Relaxed structures: Cmc21 Rb2Se3(010) on Pm-3m ScF3(100)

1 cell of Rb2Se3(010) on 4 of ScF3(100), with [001] along [001]; the film is strained by +3.3% and +2.3% in the plane and −1.8% along its normal. The learned potential PET-MAD placed the film on the substrate, for up to three pairs of terminations. DFT then relaxed up to 6 Å on each side of the interface, with the rest of the substrate held and the rest of the film rigid, and the same atoms of each slab alone.

The interface (60 F, 20 Rb, 20 Sc and 30 Se atoms), relaxed in r2SCAN+rVV10:
130
Lattice="0 8.0631 0 -8.0631 0 0 0 0 60.48" pbc="T T F"
F -8.052 0.033 7.513
F -4.021 4.065 7.513
Sc -4.032 4.031 9.343
Sc -0.001 8.062 9.343
F -2.065 0.011 9.426
F -4.051 1.966 9.419
F -8.057 2.064 9.445
F -6.097 4.043 9.426
F -1.969 4.018 9.445
F -0.019 5.997 9.419
F -4.025 6.095 9.445
F -6 8.05 9.445
Sc -0.001 4.03 9.643
Sc -4.033 8.062 9.643
F -0.006 0.002 11.538
F -4.037 4.034 11.538
F -4.028 0.009 11.566
F -8.059 4.041 11.566
F -6.047 0 13.559
Sc -4.032 0 13.559
F -2.016 0 13.559
Sc 0 0 13.559
F -4.032 2.016 13.559
F 0 2.016 13.559
F -6.047 4.032 13.559
Sc -4.032 4.032 13.559
F -2.016 4.032 13.559
Sc 0 4.032 13.559
F -4.032 6.047 13.559
F 0 6.047 13.559
F -4.032 0 15.575
F 0 0 15.575
F -4.032 4.032 15.575
F 0 4.032 15.575
F -6.047 0 17.59
Sc -4.032 0 17.59
F -2.016 0 17.59
Sc 0 0 17.59
F -4.032 2.016 17.59
F 0 2.016 17.59
F -6.047 4.032 17.59
Sc -4.032 4.032 17.59
F -2.016 4.032 17.59
Sc 0 4.032 17.59
F -4.032 6.047 17.59
F 0 6.047 17.59
F -4.032 0 19.606
F 0 0 19.606
F -4.032 4.032 19.606
F 0 4.032 19.606
F -6.047 0 21.622
Sc -4.032 0 21.622
F -2.016 0 21.622
Sc 0 0 21.622
F -4.032 2.016 21.622
F 0 2.016 21.622
F -6.047 4.032 21.622
Sc -4.032 4.032 21.622
F -2.016 4.032 21.622
Sc 0 4.032 21.622
F -4.032 6.047 21.622
F 0 6.047 21.622
F -7.965 3.967 23.602
F -4.131 3.967 23.602
F -3.999 0.056 23.665
F -0.034 0.056 23.665
F -2.017 3.769 25.422
F -3.877 6.047 25.496
F -0.159 6.048 25.495
Sc -4.016 4.021 25.609
Sc -0.018 4.021 25.609
F -6.049 7.918 25.665
Sc -8.057 8.03 25.687
Sc -4.041 8.03 25.687
F -7.966 1.974 25.787
F -4.132 1.974 25.787
F -6.049 4.156 25.776
F -2.017 0.127 25.872
F -3.809 4.146 27.503
F -0.225 4.146 27.503
Rb -2.018 2.393 28.307
Se -7.944 7.723 28.511
Se -4.154 7.723 28.512
Rb -6.049 4.772 28.68
Se -6.049 0.976 29.095
Se -2.017 4.998 30.464
Se -3.9 3.723 31.161
Se -0.133 3.724 31.161
Rb -2.015 0.615 31.536
Rb -6.045 6.571 31.865
Rb -6.048 2.496 33.507
Rb -2.016 4.79 33.775
Se -3.895 7.82 34.458
Se -0.137 7.821 34.458
Se -2.017 1.141 34.984
Se -6.048 5.171 35.749
Se -7.927 3.788 36.277
Se -4.168 3.789 36.277
Rb -6.047 0.758 36.959
Rb -2.016 6.528 37.227
Rb -2.016 2.496 38.817
Rb -6.047 4.79 39.085
Se -7.926 7.82 39.768
Se -4.169 7.821 39.769
Se -6.048 1.141 40.294
Se -2.017 5.171 41.059
Se -3.896 3.788 41.587
Se -0.136 3.789 41.587
Rb -2.016 0.758 42.269
Rb -6.048 6.528 42.538
Rb -6.048 2.496 44.128
Rb -2.016 4.79 44.396
Se -3.895 7.82 45.078
Se -0.137 7.821 45.079
Se -2.017 1.141 45.605
Se -6.048 5.171 46.369
Se -7.927 3.788 46.897
Se -4.168 3.789 46.897
Rb -6.047 0.758 47.579
Rb -2.016 6.528 47.848
Rb -2.02 2.541 49.393
Rb -6.046 4.743 49.665
Se -4.149 7.827 50.447
Se -7.958 7.827 50.453
Se -6.053 1.129 50.967
Se -2.015 5.171 51.725
Se -3.906 3.795 52.207
Se -0.128 3.785 52.205
Rb -2.022 1.021 52.847
Rb -6.054 6.315 52.96

The strained slab of Cmc21 Rb2Se3(010) alone (20 Rb and 30 Se atoms), relaxed in r2SCAN+rVV10:
50
Lattice="0 8.0631 0 -8.0631 0 0 0 0 38.4" pbc="T T F"
Rb -2.029 2.321 6.944
Rb -6.056 5.033 7.039
Se -7.937 7.819 7.662
Se -4.173 7.816 7.672
Se -6.055 1.15 8.129
Se -2.024 5.194 8.957
Se -3.912 3.801 9.463
Se -0.136 3.8 9.459
Rb -2.015 0.716 10.201
Rb -6.053 6.586 10.459
Rb -6.048 2.498 12.03
Rb -2.016 4.792 12.298
Se -3.895 7.822 12.981
Se -0.138 7.823 12.981
Se -2.017 1.143 13.507
Se -6.048 5.173 14.272
Se -7.928 3.79 14.8
Se -4.168 3.791 14.8
Rb -6.048 0.76 15.482
Rb -2.017 6.53 15.75
Rb -2.017 2.498 17.34
Rb -6.048 4.792 17.608
Se -7.927 7.822 18.291
Se -4.17 7.823 18.291
Se -6.049 1.143 18.817
Se -2.017 5.173 19.582
Se -3.896 3.79 20.11
Se -0.137 3.791 20.11
Rb -2.016 0.76 20.792
Rb -6.048 6.53 21.06
Rb -6.048 2.498 22.65
Rb -2.016 4.792 22.918
Se -3.895 7.822 23.601
Se -0.138 7.823 23.602
Se -2.017 1.143 24.127
Se -6.048 5.173 24.892
Se -7.928 3.79 25.42
Se -4.168 3.791 25.42
Rb -6.048 0.76 26.102
Rb -2.017 6.53 26.37
Rb -2.021 2.543 27.916
Rb -6.047 4.745 28.187
Se -7.958 7.829 28.976
Se -4.149 7.829 28.97
Se -6.053 1.132 29.489
Se -2.015 5.173 30.248
Se -3.906 3.797 30.73
Se -0.129 3.788 30.728
Rb -2.023 1.023 31.37
Rb -6.054 6.318 31.483
